Relaxed point defects in HfW2 (Fd-3m)

Each is one defect in a periodic cell, named by the atoms that it adds and removes. Nearby atoms may have rearranged, and its site needn't be the most stable one. Unless it was free, the lattice is the bulk crystal's, which may come from another functional.

Cu in place of one Hf atom (CuHf15W32), relaxed in r2SCAN:
48
Lattice="7.5867 -7.5867 0 7.5867 0 -7.5867 -15.1734 15.1734 15.1734" pbc="T T T"
W 11.389 -5.686 -5.687
W 9.49 -3.787 -5.687
W 7.599 -1.883 -5.695
W 5.706 0.009 -5.695
W 9.49 -5.686 -3.788
W 5.704 -1.885 -3.8
Hf 8.541 -2.842 -2.843
Hf 4.747 0.952 -2.843
W 7.599 -5.694 -1.884
W 5.704 -3.799 -1.886
W 3.79 -1.885 -1.886
W 1.895 0.009 -1.884
Hf 6.641 -0.948 -0.949
Hf 2.848 2.845 -0.943
W 5.706 -5.694 0.008
W 1.895 -1.883 0.008
W 3.788 0.009 0.008
W 0.012 3.786 0.008
Cu 0.946 0.949 0.948
Hf 4.747 -2.842 0.95
W 3.788 1.893 1.892
W 1.895 3.786 1.892
W 0.004 5.689 1.9
W -1.895 7.589 1.9
Hf 2.848 -0.942 2.844
Hf -0.94 2.845 2.844
W 0.012 0.009 3.785
W 1.896 1.893 3.785
W -3.787 3.797 3.796
W 3.79 3.787 3.786
W -1.892 5.692 3.796
Hf 0.953 4.745 4.743
Hf -2.84 8.538 4.743
W 0.004 1.901 5.688
W -1.892 3.797 5.691
W -3.787 5.692 5.691
W -5.683 7.589 5.688
Hf -0.94 6.644 6.643
Hf -4.734 10.438 6.637
W -1.895 1.901 7.587
W -5.683 5.689 7.588
W -3.784 7.589 7.588
W -7.583 11.387 7.587
Hf -2.84 4.745 8.537
Hf -6.633 8.538 8.537
Hf -4.734 6.638 10.437
Hf -8.533 10.438 10.437
W -7.583 7.589 11.386

Cu in place of one W atom (CuHf16W31), relaxed in r2SCAN:
48
Lattice="7.5867 -7.5867 0 7.5867 0 -7.5867 -15.1734 15.1734 15.1734" pbc="T T T"
W 11.379 -5.689 -5.689
W 9.484 -3.794 -5.689
W 9.484 -5.689 -3.794
Hf 8.526 -2.847 -2.847
Hf 4.74 0.939 -2.847
Hf 6.632 -0.955 -0.955
Hf 2.847 2.847 -0.939
W 3.793 0 0
W 0 3.793 0
Hf 4.74 -2.847 0.939
Hf 0.955 0.955 0.955
W 3.78 1.905 1.905
W 1.905 3.78 1.905
W 0.008 5.687 1.903
W -1.9 7.595 1.903
Hf 2.847 -0.939 2.847
Hf -0.939 2.847 2.847
W 0 0 3.793
W 1.905 1.905 3.78
W -3.793 3.793 3.793
W -1.897 5.689 3.794
Hf 0.939 4.753 4.753
Hf -2.834 8.526 4.753
W 0.008 1.903 5.687
W -1.897 3.794 5.689
W -3.792 5.689 5.689
W -5.684 7.595 5.687
Hf -0.949 6.638 6.638
Hf -4.753 10.421 6.648
W -1.9 1.903 7.595
W -5.684 5.687 7.595
W -3.793 7.587 7.587
W -1.903 9.487 7.579
W -7.587 11.38 7.587
W -5.687 13.27 7.579
Hf -2.834 4.753 8.526
Hf -6.638 8.535 8.535
W -1.903 7.579 9.487
W -7.595 13.27 9.487
Hf -4.753 6.648 10.421
Hf -8.526 10.421 10.421
W -7.587 7.587 11.38
Cu -11.38 11.38 11.38
W -9.492 13.268 11.393
W -5.687 7.579 13.27
W -7.595 9.487 13.27
W -9.492 11.393 13.268
W -11.367 13.268 13.268
